Relaxed structures from a DFT study of one triplet O2 molecule in hydrogenated amorphous silicon carbonitride (SiCN:H) with 21% H (modelled as Si46N32C26H28)

They can include metastable forms, forms that only their symmetry keeps from distorting, and reference structures, such as a clean host or a free molecule. Many lattices were held, and may come from another functional. Learned potentials proposed many of the starting structures, and made any amorphous part.

A cell of the film with one added O2 (26 C, 28 H, 32 N, 2 O and 46 Si atoms, net moment 2 μB), relaxed in r2SCAN+rVV10:
134
Lattice="11.3335 0.0023 -0.0803 0.0021 11.3326 0.0532 -0.0801 0.0533 11.3846" pbc="T T T"
C 6.911 3.196 0.139
H 10.308 8.054 0.112
N 0.311 1.194 0.211
H 0.198 5.084 0.425
Si 2.807 4.57 0.589
H 6.803 4.134 0.694
Si 10.47 4.115 0.82
H 2.664 10.919 0.816
H 8.36 5.478 0.947
C 2.527 2.879 1.053
N 7.048 0.026 1.276
N 4.876 1.438 1.332
N 9.164 1.547 1.357
Si 6.505 1.779 1.427
C 10.162 10.436 1.446
H 1.545 3.075 1.637
Si 10.847 1.153 1.651
C 9.012 4.96 1.658
N 11.19 3.079 1.965
Si 8.63 11.323 1.97
C 2.735 5.478 2.214
H 1.902 6.192 2.193
H 10.548 9.724 2.193
Si 3.712 2.185 2.331
H 9.462 5.762 2.266
H 3.631 6.108 2.354
H 6.563 8.214 2.433
N 7.009 2.579 2.832
O 11.211 7.259 2.772
H 1.94 0.642 2.878
N 2.953 0.764 2.9
Si 8.047 4.063 3.029
H 6.06 5.343 2.99
H 8.237 8.303 3.008
C 7.186 8.319 3.333
H 2.329 8.557 3.328
C 11.189 0.947 3.598
Si 10.911 2.859 3.622
N 4.203 3.349 3.632
O 0.032 6.405 3.729
C 6.74 5.121 3.842
C 8.275 11.256 3.771
Si 2.745 4.386 3.879
N 4.933 9.977 3.937
Si 7.852 1.768 4.141
Si 6.755 9.995 4.112
C 9.138 3.178 4.274
N 2.504 8.493 4.332
Si 3.761 11.302 4.251
C 1.305 3.325 4.533
Si 10.107 11.01 4.495
Si 6.906 6.927 4.576
Si 5.683 3.669 4.688
H 4.654 0.985 4.796
H 2.424 6.472 4.794
Si 4.204 8.652 4.859
N 10.844 9.398 4.897
Si 1.191 1.388 4.999
N 2.934 5.623 5.078
N 5.218 7.217 5.122
N 6.717 2.243 5.426
C 2.252 11.168 5.398
Si 1.325 9.276 5.461
N 8.308 7.241 5.67
N 6.923 10.077 5.838
Si 9.83 8.219 5.887
N 9.667 0.182 6.017
Si 8.995 3.92 6.014
N 10.474 4.749 5.958
Si 4.288 6.016 6.058
H 10.892 7.243 6.087
Si 0.626 3.859 6.221
N 5.13 4.526 6.169
H 10.562 5.58 6.531
C 0.449 2.025 6.643
C 4.074 9.269 6.552
Si 8.363 10.565 6.649
H 3.323 3.064 6.715
N 7.746 4.885 6.879
N 1.526 8.496 6.962
Si 5.666 10.035 7.028
Si 3.065 10.802 7.013
Si 10.171 1.442 7.071
Si 7.353 1.887 7.071
N 8.929 2.589 7.085
Si 8.378 6.423 7.26
H 1.621 5.822 7.363
C 9.142 9.098 7.448
Si 6.197 4.346 7.514
H 9.799 6.41 7.644
N 7.683 0.291 7.721
C 3.172 2.711 7.739
C 1.216 4.867 7.703
N 3.861 6.642 7.708
Si 3.058 8.248 7.659
C 4.622 11.362 7.897
Si 1.635 1.68 8.016
H 10.084 9.372 7.991
C 6.226 2.676 8.164
H 0.281 5.099 8.238
Si 4.623 1.775 8.335
C 1.747 11.164 8.307
N 6.208 9.246 8.495
N 7.728 7.009 8.744
C 10.292 0.825 8.837
Si 7.824 8.708 8.838
Si 0.096 10.784 8.838
Si 2.259 3.94 8.893
N 5.601 4.886 9.109
Si 8.637 0.162 9.165
H 6.977 6.492 9.197
Si 4.361 6.059 9.289
N 3.319 9.057 9.328
Si 4.86 9.989 9.278
H 7.081 1.635 9.561
C 1.271 2.558 9.622
Si 5.876 3.278 9.907
Si 2.122 10.197 9.912
N 4.581 2.078 10.083
Si 10.941 2.095 10.13
C 2.91 5.198 10.214
H 2.155 6.014 10.165
H 4.838 7.16 10.152
N 0.335 9.803 10.199
C 8.47 9.851 10.204
C 7.739 1.163 10.278
N 5.406 10.707 10.726
N 9.845 3.297 10.751
C 2.742 0.065 11.143
Si 7.074 10.943 11.072
Si 4.432 0.744 11.185
Si 1.825 1.684 11.183
Si 10.158 9.563 11.202
Si 8.473 2.419 11.328

A cell of the film with one added O2 (26 C, 28 H, 32 N, 2 O and 46 Si atoms, net moment 2 μB), relaxed in r2SCAN+rVV10:
134
Lattice="11.3335 0.0023 -0.0803 0.0021 11.3326 0.0532 -0.0801 0.0533 11.3846" pbc="T T T"
C 6.962 3.195 0.12
H 10.348 8.043 0.099
N 0.354 1.175 0.191
H 0.301 5.006 0.384
O 6.725 7.014 0.358
Si 2.772 4.584 0.571
H 6.871 4.132 0.679
Si 10.536 4.08 0.803
H 2.707 10.912 0.796
O 5.801 6.398 0.882
C 2.565 2.877 1.029
H 8.511 5.557 0.997
N 7.085 0.019 1.257
N 4.921 1.436 1.311
N 9.207 1.531 1.336
Si 6.549 1.778 1.407
C 10.2 10.424 1.429
Si 10.889 1.124 1.632
H 1.585 3.043 1.626
C 9.128 4.966 1.681
N 11.239 3.043 1.951
Si 8.666 11.312 1.953
C 2.628 5.472 2.211
H 1.682 6.038 2.234
H 10.582 9.706 2.172
Si 3.754 2.188 2.303
H 9.638 5.705 2.332
H 3.416 6.231 2.343
H 6.578 8.246 2.441
N 7.058 2.579 2.811
H 1.982 0.645 2.855
N 2.995 0.767 2.88
Si 8.106 4.06 3.017
H 6.109 5.324 2.976
H 8.263 8.304 2.981
C 7.218 8.324 3.325
H 2.361 8.545 3.305
C 11.228 0.923 3.582
Si 10.951 2.829 3.607
N 4.241 3.357 3.598
C 6.791 5.114 3.825
C 8.31 11.249 3.754
Si 2.767 4.37 3.856
N 4.969 9.975 3.92
Si 7.891 1.76 4.123
Si 6.792 9.994 4.101
Si 3.798 11.301 4.231
C 9.183 3.158 4.259
N 2.537 8.481 4.309
C 1.342 3.301 4.517
Si 10.142 10.994 4.477
Si 6.94 6.921 4.555
Si 5.725 3.665 4.663
H 4.688 0.984 4.783
H 2.445 6.458 4.769
Si 4.238 8.646 4.836
N 10.875 9.377 4.861
Si 1.227 1.37 4.984
N 2.958 5.609 5.05
N 5.247 7.206 5.091
N 6.755 2.236 5.405
Si 1.357 9.263 5.435
C 2.289 11.156 5.377
N 8.339 7.232 5.649
N 6.958 10.072 5.824
N 10.512 4.746 5.918
Si 9.866 8.202 5.856
N 9.709 0.164 6.001
Si 9.036 3.91 5.994
Si 4.314 6.004 6.025
H 10.925 7.221 6.041
N 5.165 4.519 6.143
Si 0.659 3.845 6.198
H 10.602 5.567 6.505
C 4.11 9.26 6.531
C 0.485 2.012 6.626
Si 8.402 10.553 6.633
H 3.36 3.059 6.7
N 7.783 4.874 6.857
N 1.555 8.494 6.94
Si 5.701 10.027 7.01
Si 3.101 10.792 6.993
Si 10.207 1.429 7.053
Si 7.391 1.881 7.054
N 8.97 2.58 7.067
Si 8.412 6.414 7.236
H 1.639 5.811 7.347
C 9.18 9.083 7.425
Si 6.23 4.341 7.491
H 9.834 6.4 7.619
Si 3.088 8.239 7.631
N 7.722 0.284 7.703
C 3.208 2.705 7.724
C 1.24 4.853 7.683
N 3.876 6.625 7.665
C 4.658 11.355 7.879
Si 1.672 1.671 7.997
H 10.124 9.355 7.968
C 6.264 2.673 8.146
H 0.302 5.076 8.216
Si 4.662 1.769 8.318
C 1.783 11.156 8.287
N 6.245 9.238 8.477
N 7.761 6.997 8.72
C 10.33 0.81 8.818
Si 7.861 8.697 8.817
Si 0.132 10.768 8.815
Si 2.286 3.932 8.876
Si 8.674 0.151 9.146
N 5.627 4.884 9.087
Si 4.373 6.048 9.246
H 7.001 6.486 9.165
N 3.353 9.052 9.303
Si 4.895 9.98 9.259
H 7.117 1.627 9.544
C 1.307 2.545 9.603
Si 5.915 3.279 9.89
Si 2.159 10.191 9.892
H 4.816 7.192 10.043
N 4.624 2.072 10.066
Si 10.981 2.074 10.111
H 2.171 6.02 10.116
C 2.921 5.204 10.194
N 0.373 9.792 10.179
C 8.508 9.839 10.185
C 7.776 1.153 10.259
N 9.89 3.281 10.735
N 5.444 10.696 10.709
C 2.784 0.058 11.123
Si 7.112 10.932 11.054
Si 4.474 0.738 11.166
Si 1.867 1.676 11.164
Si 10.196 9.553 11.182
Si 8.516 2.405 11.309

A cell of the film with one added O2 (26 C, 28 H, 32 N, 2 O and 46 Si atoms, net moment 2 μB), relaxed in r2SCAN+rVV10:
134
Lattice="11.3335 0.0023 -0.0803 0.0021 11.3326 0.0532 -0.0801 0.0533 11.3846" pbc="T T T"
Si 8.523 2.365 -0.043
C 6.887 3.206 0.148
N 0.275 1.182 0.225
H 10.262 8.098 0.21
H 0.295 4.959 0.449
Si 2.669 4.583 0.61
H 6.792 4.15 0.698
Si 10.473 4.078 0.844
H 2.638 10.915 0.837
H 8.439 5.571 1.027
C 2.481 2.875 1.073
N 7.006 0.031 1.289
N 4.844 1.446 1.343
N 9.126 1.549 1.373
Si 6.471 1.791 1.436
C 10.126 10.461 1.475
Si 10.808 1.125 1.668
H 1.501 3.03 1.672
C 9.063 4.98 1.709
N 11.16 3.038 1.992
Si 8.583 11.332 1.992
H 10.504 9.734 2.212
Si 3.676 2.191 2.339
C 2.557 5.476 2.253
H 1.625 6.064 2.287
H 9.567 5.719 2.366
H 3.364 6.217 2.376
H 6.504 8.225 2.437
N 6.981 2.588 2.842
H 1.909 0.643 2.886
N 2.922 0.769 2.918
Si 8.035 4.066 3.045
H 6.036 5.329 2.984
H 8.181 8.3 3.009
C 7.13 8.321 3.335
H 2.279 8.537 3.345
C 11.152 0.922 3.62
Si 10.876 2.826 3.646
N 4.165 3.36 3.634
C 6.711 5.12 3.842
C 8.228 11.254 3.79
Si 2.693 4.372 3.897
N 4.887 9.972 3.958
Si 6.708 9.991 4.128
Si 7.812 1.765 4.154
C 9.107 3.161 4.289
N 2.456 8.475 4.348
Si 3.721 11.3 4.269
C 1.271 3.295 4.548
Si 10.065 10.994 4.511
Si 6.854 6.925 4.574
Si 5.649 3.67 4.69
H 4.611 0.982 4.822
H 2.364 6.455 4.82
Si 4.156 8.642 4.875
N 10.798 9.376 4.893
Si 1.153 1.364 5.018
N 2.88 5.607 5.099
N 5.168 7.205 5.129
N 6.678 2.239 5.435
C 2.213 11.15 5.414
Si 1.279 9.259 5.473
N 8.251 7.24 5.666
N 10.446 4.739 5.947
Si 9.787 8.198 5.882
N 6.882 10.064 5.854
N 9.634 0.16 6.036
Si 8.966 3.909 6.023
H 10.845 7.213 6.05
Si 4.239 6.004 6.073
Si 0.593 3.835 6.224
N 5.092 4.52 6.174
H 10.534 5.558 6.538
C 4.031 9.252 6.57
C 0.413 2.005 6.66
H 3.289 3.052 6.731
Si 8.325 10.548 6.665
N 7.708 4.871 6.878
N 1.479 8.49 6.981
Si 5.626 10.019 7.044
Si 3.026 10.787 7.03
Si 10.134 1.427 7.084
Si 7.318 1.878 7.08
N 8.896 2.578 7.094
Si 8.322 6.418 7.247
H 1.505 5.818 7.402
Si 6.158 4.336 7.519
C 9.106 9.077 7.457
H 9.745 6.405 7.599
N 7.647 0.281 7.733
C 1.166 4.828 7.713
N 3.81 6.626 7.726
Si 3.011 8.235 7.678
C 3.14 2.697 7.756
C 4.585 11.349 7.911
Si 1.601 1.669 8.032
H 10.05 9.354 7.997
C 6.193 2.668 8.174
H 0.213 4.975 8.239
Si 4.592 1.762 8.349
C 1.711 11.153 8.327
N 6.172 9.236 8.514
N 7.684 6.995 8.74
C 10.254 0.817 8.851
Si 2.227 3.927 8.909
Si 7.788 8.694 8.851
Si 0.059 10.776 8.857
N 5.563 4.878 9.114
Si 8.599 0.155 9.177
H 6.942 6.473 9.2
Si 4.318 6.044 9.308
N 3.279 9.048 9.349
Si 4.822 9.978 9.296
H 7.051 1.634 9.573
C 1.238 2.545 9.637
O 0.258 7.064 9.616
Si 5.844 3.276 9.918
O 10.57 6.465 9.865
Si 2.087 10.195 9.935
N 4.554 2.071 10.096
Si 10.909 2.082 10.144
H 2.122 6.012 10.147
C 2.864 5.19 10.235
H 4.8 7.147 10.165
N 0.294 9.819 10.234
C 8.434 9.844 10.221
C 7.707 1.161 10.291
N 5.37 10.702 10.742
N 9.822 3.292 10.771
Si 7.037 10.941 11.086
C 2.711 0.062 11.163
Si 4.4 0.743 11.2
Si 1.789 1.678 11.203
Si 10.118 9.588 11.235
